Crystal record: Sc2TlPAs2 (P-6m2)

This crystal was built from Sc2GaPAs2 (P-6m2; itself a randomly generated crystal) by replacing Ga by Tl.

Structure relaxed by PBEsol in the program VASP. Relaxed separately: the machine-learned potential SevenNet-l3i5.

Computing times, on virtual CPUs of a shared server
Method | k-points | One run
PBEsol (VASP) | 11×11×4 | not given
r2SCAN (GPAW) | 11×11×4 | 15 min on 2 CPUs
SevenNet-l3i5 | n/a | under 1 s on 1 CPU
One run is the wall time to compute the 6-atom cell from scratch, at fixed geometry with those k-points, plus any analysis of its bands, orbitals and charges, which differs between methods.

A machine-learned potential finds that this structure, once disturbed, distorts and gains at least 248 meV per atom. The density of states is a broadened average over interpolated bands, and can be 20% or more from the value at the Fermi level itself. The formation energy's elemental references include orthorhombic P.

The crystal is hexagonal (P-6m2). Its primitive cell in POSCAR format:
Sc2TlPAs2
1.0
4.5188 0 0
-2.2594 3.9134 0
0 0 9.0468
P Sc Tl As
1 2 1 2
Direct
0 0 0.5
0 0 0.7768
0 0 0.2232
0.6667 0.3333 0.5
0.6667 0.3333 0.8501
0.6667 0.3333 0.1499

Method | Formation energy (eV/atom) | Volume per atom (Å³) | Density of states at E_F (states/eV per atom)
PBEsol | −0.405 | 26.66 | 0.32
SevenNet-l3i5 | −0.492 | 26.86 | n/a

It has no band gap in PBEsol.

At 0 K, SevenNet-l3i5 finds it unstable, with imaginary vibration at the zone centre (down to 42i cm⁻¹).